Relaxed structures from a DFT study of an N vacancy near the interface of Si4O5N2 on Si(001)

They can include metastable forms and reference structures, such as a clean host or a free molecule. Learned potentials proposed many of the starting structures, and made any amorphous part.

A periodic cell (H6N21O54Si154, charge +3), relaxed in r2SCAN:
235
Lattice="11.5491 0 0 0 11.5491 0 -0.5436 -0.5228 28.8671" pbc="T T T"
O 0.421 11.355 0.303
O 3.306 11.31 0.35
Si 9.285 3.889 0.526
Si 4.506 7.633 0.508
Si 10.327 11.442 0.465
Si 4.947 11.325 0.594
Si 2.123 3.623 0.687
O 4.964 6.101 0.694
Si 5.082 3.293 0.825
Si 9.372 7.492 0.997
O 6.118 8.236 1.01
Si 2.215 7.642 1.078
Si 1.85 11.381 1.134
Si 9.593 1.818 1.776
Si 9.634 9.6 1.975
Si 5.475 1.487 2.143
Si 5.393 5.232 2.065
Si 1.802 5.559 2.093
Si 5.732 9.633 2.065
Si 9.399 5.544 2.21
Si 1.836 1.856 2.252
Si 1.839 9.466 2.425
Si 7.602 1.723 3.228
Si 11.353 1.855 3.414
Si 7.387 5.584 3.383
Si 7.681 9.614 3.383
Si 11.397 5.574 3.45
Si 3.696 1.67 3.64
Si 3.632 5.508 3.578
Si 3.842 9.396 3.588
Si 11.374 9.467 3.562
Si 7.494 3.637 4.724
Si 7.51 7.574 4.705
Si 7.595 -0.076 4.791
Si 11.368 7.499 4.844
Si 11.384 11.453 4.814
Si 11.374 3.699 4.866
Si 3.721 7.46 4.905
Si 3.697 3.618 4.954
Si 3.731 11.308 4.96
Si 9.413 7.521 6.147
Si 1.741 3.649 6.247
Si 5.655 3.647 6.222
Si 9.41 3.69 6.159
Si 1.751 7.519 6.203
Si 5.664 7.534 6.2
Si 1.744 11.37 6.205
Si 5.687 11.401 6.211
Si 9.48 11.428 6.189
Si 9.425 5.612 7.544
Si 9.445 9.468 7.515
Si 1.76 1.725 7.587
Si 5.636 1.743 7.594
Si 9.455 1.78 7.565
Si 1.756 5.6 7.582
Si 5.656 5.602 7.561
Si 1.728 9.451 7.553
Si 5.635 9.466 7.559
Si -0.165 1.737 8.929
Si 3.693 1.733 8.924
Si 7.546 1.737 8.944
Si 3.707 5.616 8.92
Si 11.362 5.614 8.923
Si 3.671 9.482 8.884
Si 7.546 9.476 8.92
Si 11.362 9.471 8.901
Si 7.542 5.614 8.953
Si -0.17 -0.18 10.308
Si 3.667 -0.178 10.296
Si 7.529 -0.172 10.323
Si -0.159 3.664 10.269
Si 3.686 3.663 10.261
Si 7.526 3.665 10.271
Si -0.168 7.568 10.266
Si 3.668 7.575 10.259
Si 7.535 7.565 10.28
Si 1.77 3.644 11.638
Si 9.45 3.619 11.603
Si 5.605 3.669 11.629
Si 5.594 7.646 11.62
Si 9.469 7.597 11.626
Si 1.76 -0.181 11.694
Si 5.576 -0.173 11.674
Si 9.461 -0.172 11.68
Si 1.75 7.555 11.656
Si 9.484 5.596 12.82
Si 5.526 5.676 12.848
Si 9.444 1.743 13.048
Si 5.56 1.755 13.021
Si 1.754 5.582 12.953
Si 1.746 1.744 13.063
Si 1.803 9.452 13.085
Si 5.613 9.511 13.114
Si 9.448 9.483 13.072
Si 7.524 5.759 14.047
Si -0.22 5.436 14.252
Si 3.686 5.664 14.32
Si 7.487 1.71 14.394
Si -0.161 9.415 14.412
Si -0.193 1.696 14.453
Si 3.672 1.799 14.452
Si 3.711 9.454 14.536
Si 7.557 9.616 14.521
Si 7.302 3.847 15.285
Si -0.133 7.357 15.534
Si 7.513 7.538 15.583
Si -0.186 -0.246 15.821
Si 3.732 -0.113 15.833
Si -0.266 3.615 15.824
Si 3.603 3.797 15.75
Si 3.728 7.471 15.877
Si 7.61 -0.027 16.065
Si 9.051 3.858 16.769
Si 5.613 4.444 16.823
Si 9.469 7.08 16.798
Si 1.675 6.881 16.944
Si 1.743 0.18 17.042
H 1.716 1.679 17.01
Si 5.771 6.802 16.973
Si 1.694 4.372 17.078
Si 5.57 -0.055 17.351
N 9.257 5.425 17.423
Si 9.674 -0.041 17.503
O 8.284 2.755 17.773
O 1.361 7.849 18.231
O 5.354 10.105 18.251
N 5.635 1.343 18.439
O 6.04 3.949 18.357
N 9.721 7.638 18.428
O 10.23 1.136 18.526
O 1.963 3.703 18.548
O 6.273 6.989 18.52
O 9.429 10.237 18.474
Si 6.891 2.586 18.627
Si 9.652 6.011 18.977
Si 1.833 -0.046 19.382
O 11.093 5.446 19.454
Si 9.346 8.943 19.451
N 3.548 -0.103 19.636
O 3.396 8.666 19.589
Si 4.415 9.935 19.601
Si 1.785 8.378 19.7
Si 4.525 1.325 19.811
Si 7.097 7.072 19.925
Si 10.845 1.34 20.044
N 1.025 1.492 19.958
Si 1.904 3.044 20.04
N 1.158 9.997 20.039
O 7.416 2.29 20.114
N 7.769 8.667 20.067
N 8.44 5.932 20.153
N 3.469 2.538 20.569
O 1.317 7.105 20.68
Si 0.406 5.702 20.815
O 10.353 9.031 20.769
O 7.538 -0.315 20.868
O 10.558 -0.001 20.884
O 10.13 2.52 20.904
O 5.389 9.7 20.869
O 1.301 4.306 20.964
H 6.094 6.835 20.964
Si 6.994 9.736 21.146
Si -0.129 10.214 21.166
Si 7.04 1.182 21.267
N 5.357 1.182 21.358
Si 8.973 5.658 21.762
N 10.714 5.868 22.029
H 2.894 0.557 22.11
Si 3.87 1.65 22.084
O 8.58 4.17 22.241
Si 9.232 2.698 22.273
O 7.991 1.662 22.48
O 8.107 6.724 22.624
O 0.546 10.446 22.629
O 7.306 9.271 22.686
Si 7.254 7.823 23.422
O 5.672 7.406 23.45
O 3.937 2.114 23.647
O 10.155 2.515 23.578
H 1.485 5.191 23.667
Si 10.908 6.215 23.704
O 10.679 7.82 23.957
Si 0.988 10.949 24.128
N 0.824 5.574 24.33
O 2.482 0.013 24.382
O 3.206 8.036 24.367
O 9.622 5.589 24.506
O 0.011 0.583 24.609
Si 4.708 7.533 24.735
Si 3.553 1.12 24.911
Si 10.483 1.724 24.938
H 7.357 4.287 24.92
N 0.82 9.506 25.034
N 7.828 7.794 25.074
Si 10.823 8.829 25.221
O 9.743 10.023 25.326
O 4.89 0.353 25.433
O 4.683 6.091 25.509
Si 2.13 8.55 25.502
O 9.189 1.018 25.634
N 7.264 5.029 25.603
Si 8.517 6.207 25.562
N 5.341 8.707 25.827
O -0.479 2.8 25.983
Si 1.275 5.653 25.99
O 3.023 2.06 26.126
Si 7.007 8.896 26.128
N 7.256 10.611 26.071
Si 8.893 -0.463 26.21
O 1.744 7.181 26.29
Si 5.771 5.258 26.389
O 2.411 4.587 26.471
O 2.878 9.583 26.5
Si 5.912 -0.008 26.648
O 10.739 7.984 26.602
N 5.066 3.776 26.896
Si 3.356 3.387 27.02
N -0.121 5.335 26.953
Si 4.32 9.23 27.078
Si 10.202 6.55 27.163
O 6.462 1.358 27.336
Si -0.485 3.697 27.311
O 6.214 6.164 27.704
O 7.284 8.511 27.721
O 9.266 11.004 27.803
N 5.042 10.594 27.857
Si 6.006 2.783 27.987
O 4.023 7.915 27.997
O 9.661 3.687 28.099
O 0.518 2.969 28.346
H 1.127 7.265 28.579
N 3.089 3.028 28.73
O 7.289 3.486 28.67
Si 6.861 7.269 28.674
O 10.014 6.756 28.758

A periodic cell (H6N21O54Si154, charge +3), relaxed in r2SCAN:
235
Lattice="11.5491 0 0 0 11.5491 0 -0.5436 -0.5228 28.8671" pbc="T T T"
O 11.094 7.247 0.254
O 0.404 11.329 0.295
O 3.311 11.32 0.323
Si 9.32 3.872 0.547
Si 10.306 11.424 0.497
Si 2.183 3.526 0.643
O 5.121 5.984 0.571
Si 4.617 7.509 0.596
Si 4.957 11.25 0.609
Si 5.162 3.259 0.807
Si 9.527 7.398 0.827
Si 2.325 7.552 1.123
Si 1.853 11.359 1.1
Si 9.596 1.806 1.797
O 5.548 8.054 1.807
Si 9.527 9.53 1.878
Si 5.46 5.211 2.023
Si 1.775 5.479 2.048
Si 5.495 1.447 2.133
Si 9.364 5.548 2.192
Si 1.842 1.819 2.25
Si 5.531 9.644 2.271
Si 1.788 9.432 2.379
Si 7.602 1.729 3.238
Si 11.355 1.856 3.414
Si 7.384 5.604 3.392
Si 11.371 5.564 3.424
Si 7.62 9.633 3.357
Si 3.656 5.555 3.503
Si 11.289 9.435 3.479
Si 3.709 1.707 3.627
Si 3.686 9.539 3.724
Si 7.499 3.652 4.72
Si 7.492 7.605 4.693
Si 7.591 -0.076 4.787
Si 11.349 7.498 4.813
Si 11.349 11.427 4.773
Si 3.689 3.673 4.916
Si 11.365 3.704 4.861
Si 3.695 7.499 4.885
Si 3.636 11.422 5.047
Si 9.396 7.528 6.129
Si 1.736 3.68 6.231
Si 5.643 3.672 6.201
Si 9.405 3.697 6.16
Si 1.728 7.53 6.186
Si 5.642 7.553 6.181
Si 1.657 11.419 6.244
Si 5.664 11.415 6.2
Si 9.465 11.435 6.185
Si 5.642 5.622 7.547
Si 9.415 5.625 7.535
Si 1.712 9.466 7.542
Si 5.619 9.48 7.548
Si 9.438 9.472 7.505
Si 1.717 1.772 7.603
Si 5.62 1.762 7.577
Si 9.448 1.788 7.563
Si 1.74 5.622 7.577
Si 3.676 1.748 8.911
Si 7.529 1.754 8.933
Si 11.357 1.773 8.949
Si 3.695 5.633 8.91
Si 7.529 5.629 8.941
Si 11.348 5.631 8.92
Si 3.656 9.495 8.873
Si 7.535 9.487 8.908
Si 11.35 9.482 8.898
Si -0.175 -0.164 10.303
Si 3.66 -0.166 10.285
Si 7.521 -0.159 10.313
Si -0.177 3.693 10.282
Si 3.678 3.677 10.251
Si 7.516 3.681 10.265
Si -0.175 7.582 10.265
Si 3.661 7.59 10.252
Si 7.527 7.578 10.273
Si 9.433 3.641 11.609
Si 1.764 3.661 11.632
Si 5.594 3.684 11.625
Si 9.46 7.609 11.623
Si 5.585 7.658 11.615
Si 1.757 -0.17 11.686
Si 5.568 -0.161 11.667
Si 9.454 -0.158 11.672
Si 1.745 7.567 11.652
Si 9.48 5.613 12.829
Si 5.523 5.69 12.848
Si 5.559 1.765 13.017
Si 9.444 1.756 13.043
Si 1.754 5.595 12.952
Si 1.746 1.758 13.051
Si 1.804 9.464 13.08
Si 5.612 9.522 13.111
Si 9.447 9.496 13.067
Si 7.518 5.773 14.049
Si -0.217 5.445 14.253
Si 3.682 5.678 14.324
Si -0.187 1.709 14.443
Si 7.487 1.72 14.389
Si 3.666 1.813 14.445
Si -0.16 9.425 14.406
Si 3.71 9.465 14.536
Si 7.559 9.623 14.52
Si 7.317 3.856 15.284
Si -0.118 7.368 15.532
Si 7.528 7.547 15.593
Si -0.179 -0.232 15.811
Si 3.728 -0.097 15.827
Si -0.255 3.618 15.826
Si 3.602 3.807 15.751
Si 3.729 7.484 15.885
Si 7.619 -0.019 16.061
Si 9.063 3.855 16.765
Si 5.62 4.447 16.81
Si 9.492 7.076 16.797
H 1.715 1.674 17.046
Si 5.778 6.804 16.965
Si 1.678 6.89 16.96
Si 1.742 0.174 17.051
Si 1.7 4.378 17.092
Si 5.574 -0.041 17.331
N 9.298 5.419 17.424
Si 9.69 -0.037 17.497
O 8.297 2.756 17.777
O 5.347 10.107 18.21
O 6.044 3.954 18.346
O 1.352 7.843 18.259
N 5.649 1.344 18.44
N 9.773 7.627 18.428
O 10.241 1.126 18.54
O 6.282 6.964 18.517
O 9.487 10.226 18.46
Si 6.899 2.597 18.623
O 1.966 3.716 18.571
Si 9.697 6.002 18.975
Si 1.839 -0.053 19.396
Si 9.387 8.935 19.435
O 11.12 5.442 19.506
N 3.557 -0.102 19.624
O 3.401 8.666 19.573
Si 4.417 9.936 19.563
Si 1.794 8.375 19.722
Si 4.538 1.321 19.809
Si 7.131 7.062 19.902
N 1.041 1.49 19.969
N 7.794 8.664 20.009
Si 10.863 1.331 20.052
O 7.408 2.326 20.122
Si 1.918 3.042 20.056
N 8.475 5.916 20.141
N 1.179 9.995 20.092
N 3.484 2.53 20.582
O 1.337 7.106 20.716
O 7.556 -0.298 20.795
O 10.362 9.029 20.781
O 5.408 9.703 20.816
O 10.588 0.001 20.92
O 10.143 2.517 20.9
Si 0.435 5.701 20.866
O 1.318 4.294 21.006
H 6.14 6.842 20.956
Si 7.013 9.75 21.062
Si 7.054 1.185 21.247
Si -0.12 10.204 21.207
N 5.372 1.162 21.357
Si 9.008 5.635 21.748
H 2.9 0.537 22.102
Si 3.885 1.622 22.086
N 10.731 5.866 22.089
Si 9.259 2.672 22.277
O 8.625 4.156 22.271
O 8.013 1.641 22.467
O 8.127 6.688 22.594
O 7.321 9.276 22.594
O 0.5 10.396 22.71
Si 7.256 7.828 23.313
O 5.674 7.41 23.386
O 10.206 2.46 23.564
O 3.958 2.053 23.661
H 1.209 4.686 23.68
Si 10.939 6.16 23.782
O 10.841 7.746 24.154
Si 1.01 10.92 24.183
N 0.871 5.429 24.278
O 2.537 -0.084 24.369
H 7.174 4.425 24.376
O 3.251 8.06 24.355
O 0.102 0.606 24.691
O 9.691 5.586 24.675
Si 4.749 7.51 24.702
Si 3.596 1.03 24.909
N 7.881 7.818 24.904
Si 10.521 1.724 24.959
N 7.163 4.978 25.223
N 0.894 9.51 25.159
O 4.928 0.268 25.428
O 4.64 6.047 25.434
Si 8.38 6.18 25.448
Si 10.924 8.787 25.39
Si 2.216 8.521 25.524
O 9.816 9.947 25.474
O 9.248 0.977 25.633
N 5.416 8.645 25.816
Si 1.428 5.509 25.88
O 11.016 2.888 25.974
Si 7.1 8.883 26.011
N 7.298 10.597 26.025
O 3.042 1.924 26.144
Si 5.775 5.142 26.201
O 1.749 7.087 26.2
O 2.558 4.459 26.323
Si 8.921 11.069 26.251
Si 5.947 -0.07 26.653
O 2.972 9.359 26.668
N 5.123 3.663 26.802
O 10.843 7.981 26.831
Si 3.437 3.265 26.985
N 0.157 5.293 27.05
Si 4.482 9.105 27.156
O 6.502 1.293 27.329
Si -0.407 3.687 27.361
O 6.363 5.987 27.484
O 7.566 8.37 27.494
Si 7.81 6.743 27.667
O 9.228 -0.487 27.848
Si -0.17 6.786 27.762
Si 6.08 2.741 27.939
N 5.119 10.531 27.884
O 4.379 7.86 28.174
O 0.609 2.824 28.272
O 9.822 3.8 28.254
O 7.416 3.429 28.522
H 1.206 7.293 28.477
N 3.16 2.975 28.703

A periodic cell (H6N21O54Si154, charge +3), relaxed in r2SCAN:
235
Lattice="11.5491 0 0 0 11.5491 0 -0.5436 -0.5228 28.8671" pbc="T T T"
O 10.971 7.301 0.152
O 0.409 11.341 0.316
O 3.316 11.329 0.358
Si 10.312 11.405 0.487
Si 9.283 3.826 0.566
O 5.228 6.012 0.574
Si 4.62 7.512 0.647
Si 4.957 11.253 0.645
Si 2.167 3.573 0.672
Si 5.14 3.259 0.817
Si 9.519 7.434 0.993
Si 2.309 7.576 1.006
Si 1.853 11.348 1.134
Si 9.577 1.776 1.814
O 5.574 8.064 1.848
Si 5.502 5.216 2.023
Si 9.558 9.566 1.961
Si 1.814 5.534 2.057
Si 5.493 1.458 2.159
Si 9.412 5.506 2.227
Si 1.841 1.83 2.26
Si 5.544 9.645 2.313
Si 1.832 9.398 2.388
Si 7.599 1.717 3.266
Si 11.358 1.851 3.422
Si 11.42 5.549 3.44
Si 7.418 5.583 3.41
Si 7.631 9.644 3.4
Si 3.681 5.546 3.503
Si 11.345 9.453 3.511
Si 3.703 1.711 3.645
Si 3.689 9.553 3.754
Si 7.514 3.643 4.745
Si 7.512 7.595 4.703
Si 7.596 -0.073 4.826
Si 11.368 7.494 4.822
Si 11.372 11.435 4.8
Si 3.713 3.68 4.929
Si 11.387 3.697 4.877
Si 3.715 7.493 4.887
Si 3.653 11.429 5.074
Si 9.414 7.528 6.136
Si 9.482 -0.111 6.203
Si 1.759 3.675 6.243
Si 5.659 3.662 6.22
Si 9.426 3.693 6.173
Si 1.747 7.527 6.19
Si 5.658 7.548 6.186
Si 5.674 11.42 6.23
Si 1.673 11.429 6.268
Si 9.429 5.625 7.541
Si 1.724 9.464 7.546
Si 9.451 9.471 7.513
Si 1.735 1.777 7.625
Si 5.634 1.762 7.603
Si 9.464 1.789 7.58
Si 1.752 5.621 7.582
Si 5.652 5.619 7.553
Si 5.629 9.473 7.556
Si 3.69 1.747 8.929
Si 7.546 1.753 8.947
Si 3.707 5.631 8.914
Si 7.541 5.629 8.944
Si 11.359 5.631 8.924
Si 3.664 9.49 8.877
Si 7.546 9.484 8.912
Si 11.361 9.48 8.903
Si 11.37 1.774 8.963
Si -0.166 -0.167 10.309
Si 3.668 -0.173 10.289
Si 7.53 -0.164 10.318
Si -0.169 3.697 10.289
Si 3.688 3.678 10.257
Si 7.524 3.683 10.269
Si -0.167 7.581 10.269
Si 3.667 7.588 10.255
Si 7.534 7.576 10.276
Si 9.439 3.645 11.611
Si 1.775 3.661 11.629
Si 5.603 3.686 11.627
Si 9.466 7.606 11.624
Si 5.59 7.656 11.613
Si 1.765 -0.175 11.688
Si 5.574 -0.166 11.666
Si 9.462 -0.161 11.677
Si 1.752 7.561 11.653
Si 9.478 5.614 12.836
Si 5.532 5.692 12.849
Si 1.75 1.758 13.044
Si 5.566 1.761 13.01
Si 9.447 1.758 13.04
Si 1.755 5.588 12.952
Si 1.807 9.458 13.08
Si 5.619 9.519 13.111
Si 9.449 9.49 13.07
Si 7.515 5.776 14.054
Si -0.214 5.432 14.246
Si 3.686 5.674 14.313
Si -0.181 1.716 14.43
Si 7.488 1.722 14.379
Si 3.671 1.814 14.43
Si -0.156 9.415 14.401
Si 3.714 9.461 14.529
Si 7.559 9.62 14.521
Si 7.322 3.853 15.283
Si -0.126 7.354 15.523
Si 7.52 7.548 15.607
Si 3.602 3.803 15.74
Si -0.173 -0.227 15.787
Si 3.733 -0.095 15.81
Si -0.267 3.612 15.832
Si 3.725 7.477 15.874
Si 7.625 -0.015 16.054
Si 9.052 3.843 16.767
Si 5.613 4.444 16.794
Si 9.486 7.058 16.777
Si 1.677 6.871 16.935
Si 1.745 0.173 17.027
H 1.724 1.671 17.044
Si 5.76 6.797 16.963
Si 1.701 4.362 17.075
Si 5.577 -0.037 17.308
N 9.251 5.411 17.442
Si 9.703 -0.027 17.462
O 8.288 2.745 17.791
O 1.352 7.826 18.236
O 5.345 10.101 18.181
O 6.026 3.954 18.338
N 5.65 1.333 18.445
N 9.794 7.614 18.41
O 9.554 10.221 18.419
O 10.238 1.12 18.537
O 6.225 6.944 18.547
Si 6.882 2.603 18.618
O 1.974 3.703 18.56
Si 9.69 6.005 18.964
Si 1.833 -0.069 19.364
Si 9.427 8.94 19.387
O 11.099 5.404 19.484
Si 4.407 9.928 19.523
N 3.549 -0.117 19.607
O 3.407 8.648 19.555
Si 1.797 8.36 19.69
Si 4.53 1.303 19.803
Si 7.133 7.115 19.869
N 7.808 8.707 19.911
Si 10.868 1.302 20.041
N 1.041 1.471 19.955
Si 1.919 3.021 20.037
O 7.365 2.378 20.139
N 1.18 9.974 20.061
N 8.474 5.986 20.177
N 3.477 2.505 20.583
O 7.564 -0.258 20.727
O 1.339 7.083 20.684
Si 0.444 5.68 20.816
O 10.363 9.009 20.76
O 5.419 9.703 20.768
O 10.607 -0.023 20.926
O 10.14 2.481 20.897
Si 7.023 9.792 20.946
O 1.317 4.279 20.984
H 6.22 6.956 21.012
Si 7.029 1.204 21.229
Si -0.103 10.172 21.194
N 5.355 1.126 21.358
Si 9.031 5.585 21.723
N 10.736 5.851 22.042
H 2.886 0.494 22.098
Si 3.865 1.586 22.085
O 8.633 4.122 22.246
Si 9.26 2.624 22.268
O 7.992 1.623 22.461
O 7.365 9.262 22.472
O 0.54 10.319 22.688
O 8.036 6.506 22.807
Si 7.089 7.901 23.235
O 5.52 7.53 23.319
O 10.167 2.441 23.578
O 3.934 2.024 23.655
H 1.404 4.895 23.725
Si 10.994 6.185 23.715
O 10.752 7.777 23.977
Si 0.995 10.855 24.178
N 0.87 5.501 24.335
O 2.495 -0.091 24.41
O 3.168 8.063 24.424
O 0.025 0.513 24.612
H 7.251 3.986 24.577
O 9.703 5.558 24.552
Si 8.196 6.096 24.579
Si 4.668 7.54 24.718
N 7.727 7.748 24.825
Si 3.558 1.034 24.929
Si 10.487 1.642 24.943
N 7.104 4.889 25.012
N 0.829 9.464 25.174
Si 10.838 8.743 25.293
O 4.678 6.048 25.384
O 9.724 9.907 25.371
O 4.887 0.264 25.453
O 9.19 0.926 25.604
Si 2.14 8.493 25.629
N 5.373 8.634 25.842
O 11.045 2.729 25.985
Si 1.278 5.562 26.013
Si 7.056 8.83 26.024
N 7.255 10.548 26.034
O 3.023 1.984 26.131
Si 5.799 5.122 26.13
Si 8.888 11.014 26.231
O 1.726 7.086 26.316
O 2.432 4.506 26.446
O 10.681 7.826 26.606
Si 5.919 -0.081 26.668
O 2.938 9.363 26.724
N 5.107 3.696 26.795
Si 3.39 3.318 27.006
N -0.121 5.236 26.975
Si 4.449 9.099 27.202
O 6.489 1.302 27.305
Si -0.459 3.595 27.337
O 6.548 5.96 27.312
Si 10.278 6.465 27.405
O 7.658 8.309 27.435
Si 7.882 6.726 27.826
O 9.251 10.99 27.818
Si 6.041 2.738 27.948
N 5.109 10.53 27.91
O 9.737 3.599 28.192
O 4.447 7.848 28.209
O 0.606 2.863 28.294
H 1.216 7.289 28.533
O 7.346 3.438 28.59
N 3.145 2.999 28.721

A periodic cell (H6N21O54Si154, charge +3), relaxed in r2SCAN:
235
Lattice="11.5491 0 0 0 11.5491 0 -0.5436 -0.5228 28.8671" pbc="T T T"
O 10.848 7.248 0.017
O 0.415 11.345 0.3
O 3.314 11.326 0.346
Si 9.282 3.845 0.53
Si 10.32 11.422 0.463
O 5.147 6.018 0.579
Si 4.569 7.53 0.643
Si 4.955 11.256 0.637
Si 2.143 3.584 0.689
Si 5.108 3.261 0.826
Si 9.506 7.424 0.992
Si 2.268 7.592 1.014
Si 1.854 11.356 1.127
Si 9.58 1.79 1.786
O 5.551 8.065 1.832
Si 9.557 9.578 1.936
Si 5.457 5.222 2.023
Si 1.8 5.544 2.066
Si 5.48 1.457 2.155
Si 9.399 5.495 2.219
Si 1.835 1.831 2.259
Si 5.535 9.649 2.301
Si 1.823 9.419 2.393
Si 7.594 1.725 3.247
Si 11.348 1.854 3.414
Si 7.393 5.587 3.396
Si 11.407 5.561 3.445
Si 7.624 9.638 3.386
Si 3.661 5.557 3.52
Si 11.335 9.451 3.509
Si 3.695 1.712 3.647
Si 3.688 9.556 3.754
Si 7.504 3.645 4.734
Si 7.504 7.594 4.699
Si 7.593 -0.07 4.809
Si 11.356 7.5 4.828
Si 11.355 11.439 4.793
Si 3.701 3.68 4.93
Si 11.372 3.697 4.871
Si 3.705 7.503 4.895
Si 3.644 11.432 5.073
Si 9.403 7.526 6.14
Si 9.471 -0.112 6.2
Si 1.745 3.675 6.24
Si 5.651 3.663 6.216
Si 9.413 3.694 6.17
Si 1.738 7.528 6.196
Si 5.651 7.548 6.188
Si 5.67 11.42 6.222
Si 1.662 11.425 6.262
Si 9.422 5.622 7.544
Si 9.443 9.471 7.514
Si 1.725 1.774 7.62
Si 5.631 1.762 7.598
Si 9.455 1.788 7.577
Si 1.744 5.618 7.584
Si 5.649 5.617 7.555
Si 1.716 9.464 7.551
Si 5.626 9.475 7.555
Si 3.683 1.743 8.924
Si 7.539 1.75 8.948
Si 3.7 5.626 8.916
Si 7.536 5.624 8.949
Si 11.354 5.625 8.929
Si 3.66 9.489 8.877
Si 7.54 9.482 8.916
Si 11.354 9.477 8.906
Si 11.363 1.769 8.962
Si -0.17 -0.17 10.311
Si 3.665 -0.173 10.29
Si 7.527 -0.166 10.321
Si -0.171 3.688 10.293
Si 3.683 3.672 10.26
Si 7.523 3.677 10.274
Si -0.17 7.576 10.272
Si 3.665 7.584 10.256
Si 7.532 7.572 10.278
Si 9.439 3.632 11.617
Si 1.771 3.65 11.64
Si 5.6 3.675 11.63
Si 5.589 7.65 11.616
Si 9.464 7.6 11.629
Si 1.763 -0.18 11.692
Si 5.573 -0.171 11.669
Si 9.46 -0.167 11.679
Si 1.75 7.557 11.656
Si 9.482 5.605 12.835
Si 5.529 5.682 12.847
Si 9.448 1.746 13.05
Si 5.564 1.754 13.018
Si 1.758 5.584 12.957
Si 1.751 1.745 13.059
Si 1.808 9.453 13.083
Si 5.617 9.513 13.111
Si 9.451 9.486 13.072
Si 7.519 5.761 14.052
Si -0.214 5.43 14.254
Si 3.69 5.664 14.32
Si -0.184 1.695 14.448
Si 7.488 1.707 14.39
Si 3.676 1.798 14.448
Si -0.154 9.411 14.407
Si 3.716 9.452 14.535
Si 7.56 9.614 14.52
Si 7.316 3.842 15.285
Si -0.12 7.353 15.531
Si 7.523 7.539 15.591
Si 3.612 3.793 15.749
Si -0.176 -0.249 15.815
Si 3.74 -0.114 15.829
Si -0.256 3.604 15.828
Si 3.735 7.468 15.877
Si 7.622 -0.031 16.063
Si 9.062 3.841 16.761
Si 5.624 4.434 16.817
Si 9.485 7.068 16.788
Si 1.684 6.871 16.943
Si 1.753 0.165 17.042
H 1.725 1.663 17.034
Si 5.777 6.792 16.965
Si 1.707 4.36 17.08
Si 5.583 -0.06 17.339
N 9.277 5.411 17.413
Si 9.689 -0.056 17.496
O 8.302 2.743 17.782
O 1.367 7.833 18.237
O 5.365 10.091 18.23
N 5.654 1.327 18.445
O 6.049 3.938 18.354
N 9.76 7.615 18.424
O 10.244 1.104 18.542
O 6.274 6.965 18.52
O 9.469 10.214 18.465
Si 6.904 2.58 18.626
O 1.982 3.692 18.556
Si 9.684 5.987 18.96
Si 1.85 -0.069 19.381
Si 9.383 8.92 19.437
O 11.116 5.416 19.458
N 3.565 -0.123 19.632
O 3.414 8.646 19.58
Si 4.429 9.917 19.578
Si 1.804 8.358 19.701
Si 4.543 1.303 19.813
Si 7.123 7.051 19.902
Si 10.871 1.31 20.049
N 1.048 1.471 19.96
Si 1.926 3.021 20.041
N 7.797 8.646 20.034
O 7.415 2.3 20.125
N 8.465 5.903 20.135
N 1.183 9.975 20.06
N 3.487 2.511 20.581
O 1.339 7.082 20.684
O 7.562 -0.322 20.831
Si 0.435 5.677 20.812
O 10.37 9.011 20.772
O 5.414 9.681 20.84
O 10.605 -0.017 20.927
O 10.147 2.497 20.894
O 1.322 4.28 20.976
H 6.138 6.824 20.962
Si 7.019 9.727 21.093
Si -0.103 10.179 21.188
Si 7.054 1.168 21.257
N 5.373 1.147 21.365
Si 9 5.618 21.734
N 10.732 5.841 22.029
H 2.902 0.519 22.11
Si 3.883 1.608 22.089
Si 9.261 2.66 22.265
O 8.62 4.141 22.262
O 8.014 1.632 22.474
O 8.122 6.66 22.615
O 7.335 9.247 22.631
O 0.555 10.35 22.675
Si 7.25 7.795 23.336
O 5.665 7.415 23.412
O 10.198 2.468 23.561
O 3.949 2.053 23.66
H 1.405 4.949 23.655
Si 10.963 6.203 23.69
O 10.768 7.806 23.946
Si 1.021 10.883 24.156
N 0.863 5.517 24.294
O 2.524 -0.078 24.395
O 3.223 8.042 24.4
O 0.057 0.539 24.611
H 7.377 4.25 24.6
O 9.705 5.607 24.584
Si 4.722 7.505 24.72
Si 3.572 1.054 24.923
Si 10.513 1.671 24.92
N 7.854 7.764 24.969
N 0.862 9.476 25.133
Si 10.858 8.792 25.232
N 7.239 4.939 25.329
O 9.764 9.97 25.341
O 4.665 6.013 25.403
Si 8.436 6.163 25.421
O 4.904 0.3 25.461
O 9.21 0.971 25.593
Si 2.172 8.495 25.577
N 5.391 8.626 25.85
O -0.474 2.748 25.977
Si 1.302 5.57 25.953
Si 7.062 8.882 26.033
N 7.272 10.589 26.033
O 3.007 1.981 26.131
Si 5.769 5.117 26.193
Si 8.908 11.057 26.204
O 1.733 7.096 26.279
O 2.422 4.502 26.435
O 10.682 7.893 26.577
Si 5.929 -0.055 26.674
O 2.947 9.378 26.679
N 5.078 3.684 26.823
N -0.102 5.254 26.929
Si 3.366 3.31 27.012
Si 4.446 9.115 27.185
O 6.501 1.313 27.339
Si -0.468 3.619 27.319
Si 10.331 6.493 27.283
O 6.362 6.032 27.436
O 7.55 8.405 27.536
O 9.268 11.007 27.794
N 5.109 10.542 27.9
Si 6.023 2.741 27.969
Si 7.611 6.855 27.979
O 9.693 3.673 28.126
O 4.401 7.881 28.217
O 0.55 2.9 28.332
H 1.147 7.294 28.547
O 7.316 3.473 28.609
N 3.111 2.992 28.724
